Relaxed crystal structures

Dy4ZnS2 (Cmcm), relaxed in r2SCAN:
{"group": "Cmcm", "cell": {"a": 3.909, "b": 12.714, "c": 13.428}, "sites": [["Dy", "4a", 0, 0, 0], ["Dy", "4c", 0, 0.441, 0.25], ["Dy", "8f", 0, 0.271, 0.621], ["Zn", "4c", 0, 0.1127, 0.25], ["S", "8f", 0, 0.364, 0.0596]]}

Tm4HgS2 (Cmcm), relaxed in r2SCAN:
{"group": "Cmcm", "cell": {"a": 3.864, "b": 12.64, "c": 13.287}, "sites": [["Tm", "4a", 0, 0, 0], ["Tm", "4c", 0, 0.4321, 0.25], ["Tm", "8f", 0, 0.269, 0.6194], ["Hg", "4c", 0, 0.1106, 0.25], ["S", "8f", 0, 0.3646, 0.0581]]}

Er4GaS2 (Cmcm), relaxed in r2SCAN:
{"group": "Cmcm", "cell": {"a": 3.841, "b": 12.737, "c": 13.136}, "sites": [["Er", "4a", 0, 0, 0], ["Er", "4c", 0, 0.4376, 0.25], ["Er", "8f", 0, 0.2713, 0.6216], ["Ga", "4c", 0, 0.108, 0.25], ["S", "8f", 0, 0.364, 0.0591]]}

Er4GeS2 (Cmcm), relaxed in r2SCAN:
{"group": "Cmcm", "cell": {"a": 3.928, "b": 12.526, "c": 12.912}, "sites": [["Er", "4a", 0, 0, 0], ["Er", "4c", 0, 0.4461, 0.25], ["Er", "8f", 0, 0.2721, 0.6228], ["Ge", "4c", 0, 0.11, 0.25], ["S", "8f", 0, 0.3646, 0.0603]]}

Sc4GaS2 (Cmcm), relaxed in r2SCAN:
{"group": "Cmcm", "cell": {"a": 3.635, "b": 12.151, "c": 12.416}, "sites": [["Sc", "4a", 0, 0, 0], ["Sc", "4c", 0, 0.4347, 0.25], ["Sc", "8f", 0, 0.2701, 0.6216], ["Ga", "4c", 0, 0.1063, 0.25], ["S", "8f", 0, 0.3642, 0.0589]]}
